Relaxed structures: Fm-3m Au(111) on F-43m BP(110)

12 cells of Au(111) on 6 of BP(110), with [01-1] along [001]; the film is strained by +3.8% and −4.7% in the plane and +0.6% along its normal. The learned potential PET-MAD placed the film on the substrate, for up to three pairs of terminations. DFT then relaxed up to 6 Å on each side of the interface, with the rest of the substrate held and the rest of the film rigid, and the same atoms of each slab alone.

The interface (Au60B84P84), relaxed in r2SCAN+rVV10:
228
Lattice="0 9.0539 0 -9.6031 0 0 0 0 46.08" pbc="T T F"
P -6.402 1.087 6.611
P -3.201 1.087 6.611
P 0.001 1.087 6.611
P -6.402 5.614 6.611
P -3.201 5.614 6.611
P 0.001 5.614 6.611
B -8.002 2.029 7.082
B -4.801 2.029 7.082
B -1.599 2.029 7.082
B -8.002 6.556 7.082
B -4.801 6.556 7.082
B -1.599 6.556 7.082
B -6.402 0.004 8.33
B -3.201 0.004 8.33
B 0 0.004 8.33
B -6.402 4.531 8.33
B -3.201 4.531 8.33
B 0 4.531 8.33
P -8.002 3.427 8.352
P -4.801 3.427 8.352
P -1.6 3.427 8.352
P -8.002 7.954 8.352
P -4.801 7.954 8.352
P -1.6 7.954 8.352
P -6.401 1.128 9.95
P -3.2 1.128 9.95
P 0.001 1.128 9.95
B -8.002 2.262 9.963
B -4.801 2.262 9.963
B -1.599 2.262 9.963
P -6.401 5.655 9.95
P -3.2 5.655 9.95
P 0.001 5.655 9.95
B -8.002 6.789 9.963
B -4.801 6.789 9.963
B -1.599 6.789 9.963
B -6.402 0 11.556
B -3.201 0 11.556
B 0 0 11.556
P -8.003 3.395 11.556
P -4.802 3.395 11.556
P -1.601 3.395 11.556
B -6.402 4.527 11.556
B -3.201 4.527 11.556
B 0 4.527 11.556
P -8.003 7.922 11.556
P -4.802 7.922 11.556
P -1.601 7.922 11.556
P -6.402 1.132 13.157
P -3.201 1.132 13.157
P 0 1.132 13.157
B -8.003 2.264 13.157
B -4.802 2.264 13.157
B -1.601 2.264 13.157
P -6.402 5.659 13.157
P -3.201 5.659 13.157
P 0 5.659 13.157
B -8.003 6.79 13.157
B -4.802 6.79 13.157
B -1.601 6.79 13.157
B -6.402 0 14.757
B -3.201 0 14.757
B 0 0 14.757
P -8.003 3.395 14.757
P -4.802 3.395 14.757
P -1.601 3.395 14.757
B -6.402 4.527 14.757
B -3.201 4.527 14.757
B 0 4.527 14.757
P -8.003 7.922 14.757
P -4.802 7.922 14.757
P -1.601 7.922 14.757
P -6.402 1.132 16.358
P -3.201 1.132 16.358
P 0 1.132 16.358
B -8.003 2.264 16.358
B -4.802 2.264 16.358
B -1.601 2.264 16.358
P -6.402 5.659 16.358
P -3.201 5.659 16.358
P 0 5.659 16.358
B -8.003 6.79 16.358
B -4.802 6.79 16.358
B -1.601 6.79 16.358
B -6.402 0 17.958
B -3.201 0 17.958
B 0 0 17.958
P -8.003 3.395 17.958
P -4.802 3.395 17.958
P -1.601 3.395 17.958
B -6.402 4.527 17.958
B -3.201 4.527 17.958
B 0 4.527 17.958
P -8.003 7.922 17.958
P -4.802 7.922 17.958
P -1.601 7.922 17.958
P -6.402 1.132 19.559
P -3.201 1.132 19.559
P 0 1.132 19.559
B -8.003 2.264 19.559
B -4.802 2.264 19.559
B -1.601 2.264 19.559
P -6.402 5.659 19.559
P -3.201 5.659 19.559
P 0 5.659 19.559
B -8.003 6.79 19.559
B -4.802 6.79 19.559
B -1.601 6.79 19.559
B -6.402 0 21.159
B -3.201 0 21.159
B 0 0 21.159
P -8.003 3.395 21.159
P -4.802 3.395 21.159
P -1.601 3.395 21.159
B -6.402 4.527 21.159
B -3.201 4.527 21.159
B 0 4.527 21.159
P -8.003 7.922 21.159
P -4.802 7.922 21.159
P -1.601 7.922 21.159
P -6.402 1.13 22.765
P -3.201 1.129 22.765
P 0 1.131 22.765
B -8.002 2.263 22.761
B -4.801 2.261 22.758
B -1.601 2.262 22.759
P -6.402 5.656 22.766
P -3.201 5.659 22.764
P 0 5.656 22.766
B -8.003 6.788 22.756
B -4.802 6.79 22.762
B -1.599 6.789 22.761
P -8.003 3.393 24.366
P -4.801 3.393 24.359
P -1.602 3.393 24.361
B -6.401 4.52 24.369
B -3.202 4.522 24.364
B -0.001 4.519 24.37
P -8.002 7.919 24.355
P -4.802 7.921 24.367
P -1.6 7.921 24.365
B -9.602 9.047 24.367
B -6.403 9.047 24.368
B -3.201 9.047 24.368
B -8.002 2.237 25.948
B -4.8 2.231 25.934
B -1.602 2.232 25.938
B -8.003 6.757 25.928
B -4.803 6.763 25.948
B -1.598 6.763 25.945
P -6.401 1.141 25.975
P -3.201 1.136 25.973
P -0.001 1.143 25.974
P -6.401 5.666 25.976
P -3.2 5.672 25.969
P -0.001 5.665 25.977
P -8.002 3.415 27.497
P -4.798 3.41 27.472
P -1.604 3.409 27.481
B -6.4 4.469 27.486
B -3.2 4.466 27.461
B -0.002 4.467 27.487
P -8.003 7.94 27.457
P -4.803 7.936 27.504
P -1.598 7.934 27.5
B -6.402 8.997 27.48
B -3.201 8.988 27.477
B 0 8.995 27.476
Au -9.573 0.496 29.63
Au -6.434 0.49 29.638
Au -3.199 0.481 29.618
Au -6.381 5.004 29.648
Au -3.206 5.04 29.595
Au -4.787 2.694 29.71
Au -1.619 2.7 29.73
Au -0.012 5.002 29.65
Au -8.003 7.206 29.671
Au -8.002 2.713 29.755
Au -4.818 7.246 29.78
Au -1.576 7.242 29.773
Au -7.947 4.453 32.136
Au -7.941 1.365 32.172
Au -3.135 1.472 32.189
Au -5.528 5.923 32.205
Au -0.746 5.965 32.209
Au -3.149 7.441 32.168
Au -0.765 8.943 32.231
Au -5.51 8.967 32.222
Au -5.569 2.924 32.283
Au -0.697 2.912 32.276
Au -3.127 4.416 32.261
Au -7.925 7.439 32.319
Au -6.204 1.409 34.64
Au -1.402 1.409 34.64
Au -8.604 2.918 34.64
Au -3.803 2.918 34.64
Au -6.204 4.427 34.64
Au -1.402 4.427 34.64
Au -8.604 5.936 34.64
Au -3.803 5.936 34.64
Au -6.204 7.445 34.64
Au -1.402 7.445 34.64
Au -8.604 8.954 34.64
Au -3.803 8.954 34.64
Au -9.391 1.404 37.024
Au -4.589 1.404 37.024
Au -6.99 2.913 37.024
Au -2.188 2.913 37.024
Au -9.391 4.422 37.024
Au -4.589 4.422 37.024
Au -6.99 5.931 37.024
Au -2.188 5.931 37.024
Au -9.391 7.44 37.024
Au -4.589 7.44 37.024
Au -6.99 8.949 37.024
Au -2.188 8.949 37.024
Au -7.768 1.404 39.471
Au -2.966 1.404 39.471
Au -5.367 2.913 39.471
Au -0.565 2.913 39.471
Au -7.768 4.422 39.471
Au -2.966 4.422 39.471
Au -5.367 5.931 39.471
Au -0.565 5.931 39.471
Au -7.768 7.44 39.471
Au -2.966 7.44 39.471
Au -5.367 8.949 39.471
Au -0.565 8.949 39.471

The strained slab of Fm-3m Au(111) alone (Au60), relaxed in r2SCAN+rVV10:
60
Lattice="0 9.0539 0 -9.6031 0 0 0 0 23.04" pbc="T T F"
Au -4.881 1.432 6.755
Au -0.08 1.431 6.755
Au -7.283 2.94 6.756
Au -2.481 2.94 6.755
Au -4.881 4.449 6.756
Au -0.08 4.45 6.756
Au -7.282 5.958 6.756
Au -2.481 5.959 6.756
Au -4.882 7.468 6.756
Au -0.08 7.468 6.756
Au -7.282 8.977 6.755
Au -2.481 8.976 6.756
Au -7.979 1.429 9.155
Au -3.177 1.429 9.155
Au -5.578 2.938 9.155
Au -0.776 2.938 9.155
Au -7.979 4.447 9.155
Au -3.177 4.447 9.155
Au -5.578 5.956 9.155
Au -0.776 5.956 9.155
Au -7.979 7.466 9.155
Au -3.177 7.465 9.155
Au -5.578 8.974 9.155
Au -0.777 8.974 9.155
Au -6.266 1.427 11.522
Au -1.465 1.427 11.522
Au -8.667 2.936 11.522
Au -3.865 2.936 11.522
Au -6.266 4.445 11.522
Au -1.465 4.445 11.522
Au -8.667 5.954 11.522
Au -3.865 5.954 11.522
Au -6.266 7.463 11.522
Au -1.465 7.463 11.522
Au -8.667 8.972 11.522
Au -3.865 8.972 11.522
Au -9.453 1.422 13.906
Au -4.652 1.422 13.906
Au -7.053 2.931 13.906
Au -2.251 2.931 13.906
Au -9.453 4.44 13.906
Au -4.652 4.44 13.906
Au -7.053 5.949 13.906
Au -2.251 5.949 13.906
Au -9.453 7.458 13.906
Au -4.652 7.458 13.906
Au -7.053 8.967 13.906
Au -2.251 8.967 13.906
Au -7.83 1.422 16.353
Au -3.029 1.422 16.353
Au -5.429 2.931 16.353
Au -0.628 2.931 16.353
Au -7.83 4.44 16.353
Au -3.029 4.44 16.353
Au -5.429 5.949 16.353
Au -0.628 5.949 16.353
Au -7.83 7.458 16.353
Au -3.029 7.458 16.353
Au -5.429 8.967 16.353
Au -0.628 8.967 16.353
